Relaxed crystal structures

Pd5AlSi (P4/mmm), relaxed in r2SCAN:
{"group": "P4/mmm", "cell": {"a": 3.926, "c": 6.729}, "sites": [["Pd", "1a", 0, 0, 0], ["Pd", "4i", 0, 0.5, 0.2866], ["Si", "1b", 0, 0, 0.5], ["Al", "1c", 0.5, 0.5, 0]]}

ScPd5Si (P4/mmm), relaxed in r2SCAN:
{"group": "P4/mmm", "cell": {"a": 3.947, "c": 6.945}, "sites": [["Pd", "1a", 0, 0, 0], ["Pd", "4i", 0, 0.5, 0.2944], ["Si", "1b", 0, 0, 0.5], ["Sc", "1c", 0.5, 0.5, 0]]}

LaPd5Si (P4/mmm), relaxed in r2SCAN:
{"group": "P4/mmm", "cell": {"a": 4.077, "c": 7.227}, "sites": [["Pd", "1a", 0, 0, 0], ["Pd", "4i", 0, 0.5, 0.3068], ["Si", "1b", 0, 0, 0.5], ["La", "1c", 0.5, 0.5, 0]]}

SmPd5Si (P4/mmm), relaxed in r2SCAN:
{"group": "P4/mmm", "cell": {"a": 4.032, "c": 7.146}, "sites": [["Pd", "1a", 0, 0, 0], ["Pd", "4i", 0, 0.5, 0.3036], ["Si", "1b", 0, 0, 0.5], ["Sm", "1c", 0.5, 0.5, 0]]}

YPt5Si (P4/mmm), relaxed in r2SCAN:
{"group": "P4/mmm", "cell": {"a": 4.009, "c": 7.171}, "sites": [["Pt", "1a", 0, 0, 0], ["Pt", "4i", 0, 0.5, 0.2994], ["Si", "1b", 0, 0, 0.5], ["Y", "1c", 0.5, 0.5, 0]]}

TiPt5Si (P4/mmm), relaxed in r2SCAN:
{"group": "P4/mmm", "cell": {"a": 3.946, "c": 6.838}, "sites": [["Pt", "1a", 0, 0, 0], ["Pt", "4i", 0, 0.5, 0.2847], ["Si", "1b", 0, 0, 0.5], ["Ti", "1c", 0.5, 0.5, 0]]}

MgPt5Si (P4/mmm), relaxed in r2SCAN:
{"group": "P4/mmm", "cell": {"a": 3.91, "c": 7.036}, "sites": [["Pt", "1a", 0, 0, 0], ["Pt", "4i", 0, 0.5, 0.2914], ["Si", "1b", 0, 0, 0.5], ["Mg", "1c", 0.5, 0.5, 0]]}

Pt5AlSi (P4/mmm), relaxed in PBEsol:
{"group": "P4/mmm", "cell": {"a": 3.895, "c": 6.874}, "sites": [["Pt", "1a", 0, 0, 0], ["Pt", "4i", 0, 0.5, 0.2856], ["Si", "1b", 0, 0, 0.5], ["Al", "1c", 0.5, 0.5, 0]]}

CrPt5Si (P4/mmm), relaxed in r2SCAN:
{"group": "P4/mmm", "cell": {"a": 3.907, "c": 6.945}, "sites": [["Pt", "1a", 0, 0, 0], ["Pt", "4i", 0, 0.5, 0.2879], ["Si", "1b", 0, 0, 0.5], ["Cr", "1c", 0.5, 0.5, 0]]}

TiPt5Si (I4/mmm), relaxed in r2SCAN:
{"group": "I4/mmm", "cell": {"a": 3.944, "c": 27.39}, "sites": [["Pt", "4c", 0, 0.5, 0], ["Pt", "4e", 0, 0, 0.0698], ["Pt", "8g", 0, 0.5, 0.143], ["Pt", "4d", 0, 0.5, 0.25], ["Ti", "4e", 0, 0, 0.4267], ["Si", "4e", 0, 0, 0.1962]]}

TiPt5Si (Cmcm), relaxed in r2SCAN:
{"group": "Cmcm", "cell": {"a": 3.789, "b": 8.963, "c": 12.38}, "sites": [["Ti", "4a", 0, 0, 0], ["Pt", "8f", 0, 0.3045, 0.0722], ["Pt", "8f", 0, 0.5902, 0.1416], ["Pt", "4c", 0, 0.8983, 0.25], ["Si", "4c", 0, 0.2033, 0.25]]}
